Relaxed structures: Pm-3m TlBr(100) on P63/mmc MoSe2(0001)

6 cells of TlBr(100) on 10 of MoSe2(0001), with [011] along [1-100]; the film is strained by +2.6% and −1.3% in the plane and −0.1% along its normal. The learned potential PET-MAD placed the film on the substrate, for up to three pairs of terminations. DFT then relaxed up to 6 Å on each side of the interface, with the rest of the substrate held and the rest of the film rigid, and the same atoms of each slab alone.

The interface (30 Br, 40 Mo, 80 Se and 30 Tl atoms), relaxed in r2SCAN+rVV10:
180
Lattice="0 5.733 0 -16.5498 0 0 0 0 60.48" pbc="T T F"
Se -14.89 0.955 7.743
Se -11.58 0.955 7.743
Se -8.27 0.955 7.743
Se -4.96 0.955 7.743
Se -1.65 0.955 7.743
Se -16.545 3.822 7.743
Se -13.235 3.822 7.743
Se -9.925 3.822 7.743
Se -6.615 3.822 7.743
Se -3.305 3.822 7.743
Mo -16.547 1.91 9.398
Mo -13.237 1.91 9.398
Mo -9.927 1.91 9.398
Mo -6.617 1.91 9.398
Mo -3.307 1.91 9.398
Mo -14.892 4.777 9.398
Mo -11.582 4.777 9.398
Mo -8.272 4.777 9.398
Mo -4.962 4.777 9.398
Mo -1.652 4.777 9.398
Se -14.892 0.954 11.047
Se -11.582 0.954 11.047
Se -8.273 0.954 11.047
Se -4.963 0.954 11.047
Se -1.653 0.954 11.047
Se -16.547 3.821 11.047
Se -13.237 3.821 11.047
Se -9.928 3.821 11.047
Se -6.617 3.821 11.047
Se -3.308 3.821 11.047
Se -13.24 1.911 14.332
Se -9.93 1.911 14.332
Se -6.62 1.911 14.332
Se -3.31 1.911 14.332
Se 0 1.911 14.332
Se -14.895 4.777 14.332
Se -11.585 4.777 14.332
Se -8.275 4.777 14.332
Se -4.965 4.777 14.332
Se -1.655 4.777 14.332
Mo -14.895 0.956 15.991
Mo -11.585 0.956 15.991
Mo -8.275 0.956 15.991
Mo -4.965 0.956 15.991
Mo -1.655 0.956 15.991
Mo -13.24 3.822 15.991
Mo -9.93 3.822 15.991
Mo -6.62 3.822 15.991
Mo -3.31 3.822 15.991
Mo 0 3.822 15.991
Se -13.24 1.911 17.65
Se -9.93 1.911 17.65
Se -6.62 1.911 17.65
Se -3.31 1.911 17.65
Se 0 1.911 17.65
Se -14.895 4.777 17.65
Se -11.585 4.777 17.65
Se -8.275 4.777 17.65
Se -4.965 4.777 17.65
Se -1.655 4.777 17.65
Se -14.895 0.956 20.895
Se -11.585 0.956 20.895
Se -8.275 0.956 20.895
Se -4.965 0.956 20.895
Se -1.655 0.956 20.895
Se -13.24 3.822 20.895
Se -9.93 3.822 20.895
Se -6.62 3.822 20.895
Se -3.31 3.822 20.895
Se 0 3.822 20.895
Mo -13.24 1.911 22.554
Mo -9.93 1.911 22.554
Mo -6.62 1.911 22.554
Mo -3.31 1.911 22.554
Mo 0 1.911 22.554
Mo -14.895 4.777 22.554
Mo -11.585 4.777 22.554
Mo -8.275 4.777 22.554
Mo -4.965 4.777 22.554
Mo -1.655 4.777 22.554
Se -14.895 0.956 24.213
Se -11.585 0.956 24.213
Se -8.275 0.956 24.213
Se -4.965 0.956 24.213
Se -1.655 0.956 24.213
Se -13.24 3.822 24.213
Se -9.93 3.822 24.213
Se -6.62 3.822 24.213
Se -3.31 3.822 24.213
Se 0 3.822 24.213
Se -9.931 1.914 27.45
Se -13.245 1.914 27.454
Se -6.621 1.912 27.462
Se -3.316 1.917 27.458
Se -0.004 1.917 27.456
Se -14.899 4.773 27.457
Se -11.589 4.778 27.456
Se -8.274 4.776 27.459
Se -4.969 4.775 27.464
Se -1.659 4.781 27.464
Mo -14.899 0.95 29.106
Mo -11.585 0.964 29.105
Mo -8.283 0.957 29.11
Mo -4.964 0.953 29.114
Mo -1.66 0.968 29.112
Mo -13.245 3.823 29.117
Mo -9.932 3.819 29.111
Mo -6.623 3.822 29.124
Mo -3.316 3.822 29.121
Mo 0 3.824 29.12
Se -16.546 1.907 30.768
Se -13.247 1.901 30.759
Se -9.935 1.913 30.776
Se -6.624 1.897 30.762
Se -3.314 1.912 30.78
Se -14.896 4.779 30.782
Se -11.582 4.79 30.757
Se -8.286 4.782 30.771
Se -4.968 4.779 30.783
Se -1.66 4.795 30.76
Tl -1.36 3.205 33.741
Tl -12.394 3.341 33.747
Tl -6.854 3.5 33.731
Br -1.353 0.392 35.089
Br -12.387 0.478 35.09
Br -6.866 0.578 35.09
Br -15.154 3.318 35.207
Br -4.108 3.347 35.21
Br -9.62 3.373 35.192
Tl -15.145 0.466 36.896
Tl -9.626 0.487 36.887
Tl -4.11 0.476 36.899
Tl -12.383 3.343 37.379
Tl -6.87 3.317 37.375
Tl -1.352 3.364 37.378
Br -12.385 0.479 39.131
Br -6.869 0.479 39.131
Br -1.352 0.479 39.131
Br -15.143 3.345 39.131
Br -9.627 3.345 39.131
Br -4.11 3.345 39.131
Tl -15.143 0.479 41.105
Tl -9.627 0.479 41.105
Tl -4.11 0.479 41.105
Tl -12.385 3.345 41.105
Tl -6.869 3.345 41.105
Tl -1.352 3.345 41.105
Br -12.385 0.479 43.078
Br -6.869 0.479 43.078
Br -1.352 0.479 43.078
Br -15.143 3.345 43.078
Br -9.627 3.345 43.078
Br -4.11 3.345 43.078
Tl -15.143 0.479 45.052
Tl -9.627 0.479 45.052
Tl -4.11 0.479 45.052
Tl -12.385 3.345 45.052
Tl -6.869 3.345 45.052
Tl -1.352 3.345 45.052
Br -12.385 0.479 47.026
Br -6.869 0.479 47.026
Br -1.352 0.479 47.026
Br -15.143 3.345 47.026
Br -9.627 3.345 47.026
Br -4.11 3.345 47.026
Tl -15.143 0.473 48.776
Tl -9.626 0.473 48.776
Tl -4.109 0.473 48.776
Tl -12.388 3.342 49.298
Tl -6.871 3.342 49.298
Tl -1.355 3.342 49.298
Br -12.386 0.48 51.003
Br -6.869 0.48 51.003
Br -1.352 0.48 51.003
Br -15.15 3.347 51.11
Br -9.634 3.347 51.11
Br -4.117 3.347 51.11
Tl -15.143 0.477 52.602
Tl -9.626 0.477 52.602
Tl -4.11 0.477 52.602

The strained slab of Pm-3m TlBr(100) alone (30 Br and 30 Tl atoms), relaxed in r2SCAN+rVV10:
60
Lattice="0 5.733 0 -16.5498 0 0 0 0 33.6" pbc="T T F"
Tl -12.379 3.394 7.381
Tl -6.862 3.378 7.378
Tl -1.347 3.379 7.378
Br -12.382 0.519 8.797
Br -6.865 0.509 8.793
Br -1.35 0.508 8.794
Br -15.142 3.368 8.896
Br -9.624 3.365 8.896
Br -4.108 3.362 8.898
Tl -15.143 0.474 10.603
Tl -9.623 0.475 10.603
Tl -4.109 0.478 10.602
Tl -12.385 3.307 11.098
Tl -6.867 3.33 11.099
Tl -1.352 3.327 11.1
Br -12.383 0.484 12.86
Br -6.867 0.484 12.86
Br -1.35 0.484 12.86
Br -15.141 3.35 12.86
Br -9.625 3.35 12.86
Br -4.108 3.35 12.86
Tl -15.141 0.484 14.834
Tl -9.625 0.484 14.834
Tl -4.108 0.484 14.834
Tl -12.383 3.35 14.834
Tl -6.867 3.35 14.834
Tl -1.35 3.35 14.834
Br -12.383 0.484 16.808
Br -6.867 0.484 16.808
Br -1.35 0.484 16.808
Br -15.141 3.35 16.808
Br -9.625 3.35 16.808
Br -4.108 3.35 16.808
Tl -15.141 0.484 18.782
Tl -9.625 0.484 18.782
Tl -4.108 0.484 18.782
Tl -12.383 3.35 18.782
Tl -6.867 3.35 18.782
Tl -1.35 3.35 18.782
Br -12.383 0.484 20.756
Br -6.867 0.484 20.756
Br -1.35 0.484 20.756
Br -15.141 3.35 20.756
Br -9.625 3.35 20.756
Br -4.108 3.35 20.756
Tl -15.14 0.478 22.505
Tl -9.624 0.478 22.505
Tl -4.107 0.478 22.505
Tl -12.386 3.347 23.027
Tl -6.869 3.347 23.027
Tl -1.352 3.347 23.027
Br -12.383 0.485 24.732
Br -6.867 0.485 24.732
Br -1.35 0.485 24.732
Br -15.148 3.352 24.84
Br -9.632 3.352 24.84
Br -4.115 3.352 24.84
Tl -15.141 0.482 26.332
Tl -9.624 0.482 26.332
Tl -4.107 0.482 26.332
